Relaxed surfaces of LaIrOs3Sb12 (R-3)

Miller indices refer to the conventional cell with roughly a = 13.2 Å, c = 8.1 Å. A slab's termination, or an adsorbate's site, needn't be the most stable one. Unless it was free, the lattice is the bulk crystal's, which may come from another functional.

A (02-21) slab (3 Ir, 3 La, 9 Os and 36 Sb atoms), relaxed in r2SCAN with the first 17 atoms held:
51
Lattice="9.3583 0 0 -0.0199 9.3583 0 0 0 28.2338" pbc="T T F"
Sb 4.699 1.453 12.499
Sb 4.699 7.827 12.516
Sb 1.484 9.322 12.544
Sb 7.918 9.315 12.531
Os 2.369 2.305 13.385
Ir 7.049 2.305 13.385
Os 2.36 6.984 13.385
Os 7.039 6.984 13.385
Sb 3.235 4.646 14.226
Sb 6.16 4.653 14.239
Sb 0.04 3.157 14.271
Sb 0.02 6.141 14.254
Sb 3.217 1.431 15.721
Sb 6.202 1.414 15.735
Sb 6.201 7.848 15.728
Sb 3.217 7.865 15.714
La 0.02 9.319 15.724
Sb 0.019 3.112 7.907
Sb 0.012 6.162 7.893
Sb 3.285 4.653 8.015
Sb 6.108 4.656 8.037
Os 2.322 2.386 8.802
Os 7.076 2.386 8.803
Os 7.082 6.917 8.801
Ir 2.31 6.905 8.852
Sb 4.703 1.453 9.457
Sb 4.701 7.846 9.463
Sb 1.45 9.331 9.507
Sb 7.924 9.334 9.489
Sb 1.505 3.159 11.07
Sb 7.901 3.191 11.057
La 4.666 4.651 11.127
Sb 1.469 6.092 11.1
Sb 7.878 6.121 11.066
Sb 6.232 4.641 17.148
Sb 3.23 4.64 17.195
Sb 0.02 6.107 17.244
Sb 0.037 3.154 17.273
Ir 2.362 6.985 18.048
Os 7.026 2.298 18.131
Os 7.044 6.973 18.088
Os 2.401 2.316 18.161
Sb 7.988 9.308 18.743
Sb 4.709 1.343 18.777
Sb 1.387 9.319 18.809
Sb 4.701 7.849 19.122
La 4.896 4.751 19.97
Sb 7.88 3.169 20.532
Sb 1.494 3.276 20.481
Sb 7.947 6.14 20.476
Sb 1.575 6.224 20.506

A (10-11) slab (2 Ir, 2 La, 6 Os and 24 Sb atoms), relaxed in r2SCAN with the first 12 atoms held:
34
Lattice="8.0988 0 0 -2.6919 7.6383 0 0 0 27.8503" pbc="T T F"
Ir 1.381 1.95 12.343
Os 4.084 5.769 12.343
Sb -1.666 6.961 12.32
Sb 1.735 4.578 12.365
Sb 3.741 1.368 13.401
Sb 5.419 3.763 13.406
Sb 0.056 5.766 14.444
Sb 0.047 1.856 14.633
Sb 3.728 7.06 14.612
Os 4.084 0.049 15.655
Os -1.311 3.868 15.655
La 2.738 3.868 15.655
Sb 5.386 1.975 7.907
Sb 1.017 3.235 7.883
Sb 2.763 5.691 7.874
Os 4.227 0.062 9.088
Os -1.291 3.7 9.084
La 8.003 0.047 9.361
Sb 2.695 2.053 10.016
Sb 4.414 4.471 10.04
Sb 0.002 5.784 10.073
Sb 5.399 0.127 11.327
Sb 7.118 2.558 11.32
Sb 5.484 5.885 16.638
Sb 1.763 0.65 16.679
Sb 5.401 1.982 16.949
Sb -0.01 4 17.979
Sb 1.662 6.391 17.954
Ir 4.088 5.798 18.734
Os 1.375 1.921 18.827
Sb 3.56 3.268 18.827
Sb 7.208 0.706 18.95
Sb -1.783 5.212 20.015
Sb -0.106 7.571 20.041

A (11-20) slab (2 Ir, 2 La, 6 Os and 24 Sb atoms), relaxed in r2SCAN with the first 12 atoms held:
34
Lattice="8.0988 0 0 2.715 7.6546 0 0 0 27.8405" pbc="T T F"
Ir 4.049 0 12.181
Os 1.357 3.827 12.181
La 5.407 3.827 12.181
Sb 6.41 0.625 13.215
Sb 2.726 5.826 13.218
Sb 2.716 1.935 13.41
Sb 8.088 3.924 14.43
Sb 6.41 6.318 14.444
Sb 0.99 0.697 15.507
Os 6.753 1.914 15.487
Sb 4.417 3.131 15.467
Os 4.061 5.741 15.487
Sb 2.593 0.052 7.813
Sb 0.928 2.416 7.804
Sb 9.904 7.012 8.885
Os 6.772 1.896 9.041
Sb 6.226 4.402 9.021
Os 4.054 5.756 9.047
Sb 4.352 1.294 9.857
Sb 2.671 3.685 9.875
Sb 8.081 5.707 10.87
Sb 8.122 1.832 11.169
Sb 4.419 7.064 11.172
Sb 9.804 5.137 16.466
Sb 8.096 7.573 16.506
Sb 2.674 1.877 17.735
Sb 7.069 3.18 17.802
Sb 5.386 5.631 17.805
La 10.743 7.547 18.437
Ir 9.466 3.959 18.691
Os 6.949 7.632 18.766
Sb 3.627 4.506 19.947
Sb 8.056 5.692 19.93
Sb 5.354 2.048 19.954

A (13-41) slab (4 Ir, 4 La, 12 Os and 48 Sb atoms), relaxed in r2SCAN with the first 23 atoms held:
68
Lattice="9.3583 0 0 4.6393 14.8062 0 0 0 27.6591" pbc="T T F"
Sb 4.659 8.338 11.705
Sb 7.837 13.226 11.797
Sb 10.821 13.206 11.805
Sb 9.359 3.353 11.894
Ir 7.009 8.866 12.815
Os 11.688 8.866 12.815
Sb 4.659 14.38 13.735
Sb 3.197 4.526 13.824
Sb 6.181 4.506 13.832
Sb 9.359 9.395 13.924
Sb 3.239 0.981 14.22
Sb 6.163 0.983 14.234
La 9.358 5.902 14.293
Os 6.999 13.305 14.293
Os 11.678 13.305 14.293
Sb 6.12 10.824 14.367
Sb 12.554 10.822 14.352
Sb 9.358 2.41 14.662
Sb 3.177 7.298 14.755
Sb 6.162 7.278 14.762
Sb 9.339 12.231 14.852
Ir 2.35 2.939 15.772
Os 7.029 2.939 15.772
Sb 1.461 1.513 7.792
Sb 7.839 1.466 7.773
Sb 9.338 11.42 7.926
Sb 12.609 12.81 8.402
Sb 7.907 7.913 8.465
Sb 10.778 7.911 8.473
Os 7.031 10.388 8.516
Os 11.649 10.392 8.512
Sb 6.068 12.796 8.466
Sb 9.329 14.266 8.561
La 4.669 2.604 8.732
Sb 7.884 4.319 8.777
Sb 1.473 4.351 8.79
Sb 4.661 9.512 8.96
Os 2.356 0.011 9.825
Ir 11.664 14.802 9.868
Sb 9.38 0.559 10.903
Sb 4.679 5.494 10.944
Sb 7.878 10.445 10.909
Sb 10.825 10.424 10.913
Sb 7.898 6.918 11.225
Sb 10.814 6.928 11.245
Os 2.353 4.441 11.283
Os 6.999 4.433 11.273
Sb 3.169 1.924 11.44
Sb 6.178 1.924 11.448
La 4.635 11.941 11.479
Sb 9.359 8.44 16.825
Sb 6.156 13.475 16.792
Sb 12.567 13.498 16.767
Sb 4.697 3.44 16.994
La 9.368 14.778 16.965
Os 2.365 7.318 17.14
Os 6.998 7.328 17.141
Sb 7.959 4.942 17.178
Sb 10.756 4.928 17.24
Sb 3.246 9.788 17.179
Sb 6.134 9.819 17.214
Sb 4.683 6.307 17.728
Sb 9.348 11.359 17.735
Sb 1.537 1.468 17.873
Sb 7.888 1.459 17.852
Ir 11.801 11.822 18.496
Os 6.911 11.844 18.558
Sb 4.664 11.908 19.687

A (13-41) slab (8 Ir, 8 La, 24 Os and 96 Sb atoms), relaxed in r2SCAN:
136
Lattice="9.3583 0 0 -0.0797 29.6125 0 0 0 27.4699" pbc="T T F"
Os 2.235 29.578 8.049
Ir 7.02 29.598 8.131
Sb 1.465 10.423 8.706
Sb 7.835 10.372 8.729
Sb 3.078 25.214 8.657
Sb 6.1 25.233 8.656
Sb 4.674 5.536 8.844
Sb 5.25 15.354 8.851
Sb 9.227 20.35 8.859
Sb 0.053 0.5 8.977
Sb 3.205 2.004 9.27
Sb 6.142 2.025 9.296
Sb 1.364 16.793 9.308
Os 2.389 4.484 9.426
Os 6.964 4.49 9.431
Sb 1.403 6.858 9.421
Sb 7.95 6.871 9.359
Sb 7.711 16.868 9.425
Os 2.143 19.263 9.412
Sb 3.166 21.646 9.374
Sb 5.971 21.713 9.426
Sb 9.274 23.257 9.408
Sb 4.68 8.417 9.475
Os 6.936 19.349 9.486
La 4.786 11.662 9.635
La 9.255 26.489 9.638
Sb 0.001 3.436 9.705
Sb 1.511 13.256 9.701
Sb 4.567 18.201 9.692
Sb 7.877 13.157 9.769
Sb 3.074 27.973 9.784
Sb 6.112 27.97 9.811
Os 2.338 8.91 10.724
Ir 2.263 23.724 10.732
Os 6.956 23.762 10.714
Ir 7.014 8.878 10.805
Sb 4.732 14.445 11.631
Sb 3.208 4.547 11.83
Sb 6.155 4.517 11.843
Sb 0.013 9.434 11.831
Sb 1.404 19.302 11.843
Sb 4.62 24.256 11.797
Sb -0.055 29.2 11.761
Sb 7.819 19.367 11.864
Sb 3.239 0.997 12.103
Sb 6.173 1.012 12.116
Sb 1.455 15.823 12.124
Os 2.36 13.338 12.193
Sb 7.876 15.801 12.177
Sb 3.181 10.837 12.306
Os 7.029 13.29 12.272
Os 2.28 28.101 12.279
Os 6.961 28.113 12.286
La 9.287 5.953 12.404
Sb 6.177 10.806 12.399
La 4.592 20.64 12.434
Sb 1.423 25.626 12.353
Sb 7.79 25.629 12.364
Sb 0.005 2.454 12.546
Sb 4.63 17.255 12.558
Sb 3.176 7.339 12.693
Sb 6.128 7.303 12.746
Sb 1.416 22.116 12.674
Sb 7.807 22.169 12.669
Sb 0.024 12.224 12.778
Sb 4.621 27.013 12.878
Ir 2.365 2.931 13.716
Os 7.033 2.938 13.731
Os 2.305 17.745 13.739
Ir 6.974 17.752 13.754
Sb 4.638 23.283 14.592
Sb 9.315 8.459 14.692
Sb 3.211 13.381 14.724
Sb 6.163 13.345 14.777
Sb 1.452 28.127 14.801
Sb 7.843 28.18 14.796
Sb 4.709 3.428 14.912
Sb -0.025 18.229 14.924
La 4.747 0.043 15.036
Sb 3.162 9.877 15.071
La 0.051 14.73 15.066
Sb 1.468 24.667 15.106
Sb 7.835 24.67 15.117
Os 2.309 7.394 15.198
Sb 6.157 9.846 15.164
Os 2.298 22.183 15.184
Os 6.979 22.195 15.191
Sb 1.463 4.882 15.293
Sb 7.884 4.861 15.346
Os 6.978 7.345 15.277
Sb 3.166 19.672 15.354
Sb 6.099 19.686 15.367
Sb 1.52 1.316 15.606
Sb 7.934 1.381 15.627
Sb 9.326 11.249 15.639
Sb 6.131 16.136 15.64
Sb 3.183 16.167 15.627
Sb -0.044 21.096 15.709
Sb 4.639 26.04 15.673
Sb 4.607 6.239 15.839
Ir 2.325 11.805 16.665
Os 7.001 11.773 16.746
Ir 6.996 26.572 16.738
Os 2.303 26.534 16.756
Sb 1.462 7.526 17.701
Sb 3.147 22.325 17.659
Sb 6.184 22.323 17.686
Sb 4.772 2.482 17.778
Sb 7.828 7.428 17.769
La 4.552 9.021 17.835
Sb -0.021 17.247 17.765
La 0.003 23.807 17.832
Os 2.403 1.335 17.984
Sb 1.627 3.815 18.045
Sb 4.659 12.267 17.995
Sb 7.935 13.826 18.049
Os 2.374 16.193 18.039
Os 6.95 16.199 18.044
Sb 3.287 28.583 18.044
Os 7.196 1.42 18.058
Sb 1.388 13.812 18.111
Sb -0.016 27.039 18.062
Sb 6.092 28.65 18.095
Sb 7.974 3.89 18.161
Sb 3.196 18.658 18.174
Sb 6.134 18.679 18.2
Sb 9.285 20.183 18.493
Sb 0.112 0.334 18.611
Sb 4.089 5.329 18.619
Sb 4.665 15.147 18.626
Sb 1.503 10.311 18.741
Sb 7.873 10.26 18.764
Sb 3.159 25.063 18.814
Sb 6.181 25.082 18.813
Ir 2.239 20.698 19.338
Os 7.023 20.718 19.421

A (3-2-12) slab (8 Ir, 8 La, 24 Os and 96 Sb atoms), relaxed in r2SCAN:
136
Lattice="9.3583 0 0 -0.0399 29.5747 0 0 0 27.485" pbc="T T F"
Os 2.379 23.677 8.062
Os 6.963 23.662 8.065
Sb 1.512 27.961 8.64
Sb 4.787 3.372 8.746
Sb 3.191 13.195 8.706
Sb 6.165 13.229 8.712
Sb -0.011 18.195 8.741
Sb 7.841 27.934 8.657
Sb 8.782 8.261 8.824
Sb 4.669 23.153 8.949
Sb 3.255 6.855 9.256
Sb 7.864 21.644 9.285
Sb 1.46 21.668 9.289
Sb 8.059 1.931 9.361
Sb 1.47 1.999 9.372
Os 2.503 4.387 9.418
Sb 6.3 6.806 9.396
Sb 3.276 16.797 9.351
Sb 6.067 16.795 9.396
Ir 7.087 4.318 9.517
Ir 2.291 19.187 9.476
Os 7.06 19.175 9.452
Sb 4.736 0.621 9.703
Sb 0.101 5.457 9.7
Sb 3.125 10.414 9.671
La 9.036 11.962 9.681
Sb 4.682 20.246 9.712
La 4.647 26.699 9.689
Sb 6.099 10.436 9.768
Sb -0.007 15.468 9.79
Sb 1.51 25.249 9.809
Sb 7.84 25.236 9.804
Os 2.308 14.741 10.698
Os 6.995 29.448 10.678
Os 2.374 29.472 10.671
Os 7.041 14.741 10.753
Sb 9.295 9.199 11.612
Sb 3.248 4.348 11.825
Sb 4.666 14.24 11.815
Sb 7.867 19.116 11.848
Sb 4.654 24.018 11.763
Sb 0.004 28.988 11.768
Sb 6.172 4.304 11.877
Sb 1.441 19.104 11.867
Sb 3.238 7.813 12.095
Sb 1.455 22.617 12.138
Sb 7.885 22.598 12.147
Sb 6.171 7.83 12.162
Ir 2.325 10.318 12.199
Os 6.995 10.362 12.264
Sb 1.464 12.808 12.27
Os 2.324 25.136 12.302
Ir 7.007 25.123 12.316
La 0.03 3.09 12.376
Sb 7.825 12.857 12.434
La 4.677 17.793 12.366
Sb 3.162 27.612 12.36
Sb 6.16 27.61 12.361
Sb 0.032 6.403 12.571
Sb 4.671 21.176 12.583
Sb 3.23 1.533 12.656
Sb 6.218 1.503 12.68
Sb 1.505 16.316 12.734
Sb 7.879 16.336 12.748
Sb 4.656 11.43 12.804
Sb -0.005 26.223 12.911
Os 2.369 5.903 13.727
Os 7.056 5.896 13.747
Os 2.322 20.686 13.738
Os 7.009 20.679 13.758
Sb 0.025 0.359 14.574
Sb 1.499 10.246 14.737
Sb 4.722 15.152 14.681
Sb 7.873 10.266 14.751
Sb 6.148 25.049 14.829
Sb 3.16 25.079 14.805
Sb 4.707 5.406 14.902
Sb -0.012 20.179 14.914
La 4.701 8.789 15.119
Sb 1.554 13.725 15.051
La -0.01 23.492 15.109
Sb 3.179 28.547 15.124
Sb 6.177 28.544 15.125
Os 7.054 1.446 15.183
Ir 2.371 1.459 15.169
Sb 7.914 13.774 15.215
Os 2.383 16.22 15.221
Sb 1.493 3.984 15.338
Sb 7.924 3.965 15.347
Ir 7.053 16.264 15.286
Sb 3.207 18.752 15.323
Sb 6.14 18.769 15.39
Sb 1.511 7.466 15.637
Sb 7.937 7.478 15.618
Sb 3.206 22.278 15.608
Sb 4.724 2.564 15.722
Sb 4.712 12.342 15.67
Sb 6.131 22.234 15.66
Sb -0.024 27.169 15.717
Sb 0.083 17.383 15.873
Os 2.338 11.841 16.732
Os 7.07 11.841 16.787
Os 2.344 26.708 16.807
Os 6.964 26.685 16.814
Sb 1.539 1.346 17.68
Sb 7.868 1.333 17.676
Sb 0.027 11.114 17.695
Sb 3.28 16.146 17.717
Sb 4.696 6.336 17.773
La 0.342 14.62 17.804
Sb 6.253 16.168 17.813
Sb 9.277 21.125 17.785
Sb 4.643 25.961 17.782
La 4.692 29.457 17.796
Os 2.318 7.407 18.033
Ir 7.087 7.395 18.009
Ir 2.291 22.264 17.968
Sb 3.311 9.787 18.089
Sb 6.102 9.785 18.134
Sb 3.079 19.776 18.089
Os 6.876 22.195 18.067
Sb 7.909 24.583 18.113
Sb 1.32 24.651 18.124
Sb 1.514 4.938 18.2
Sb 7.918 4.914 18.196
Sb 6.123 19.727 18.229
Sb 4.709 3.429 18.536
Sb 0.031 8.387 18.744
Sb 0.596 18.321 18.661
Sb 4.591 23.21 18.739
Sb 3.214 13.353 18.773
Sb 6.187 13.387 18.779
Sb 1.497 28.223 18.828
Sb 7.827 28.196 18.845
Os 2.416 2.92 19.42
Os 6.999 2.905 19.423
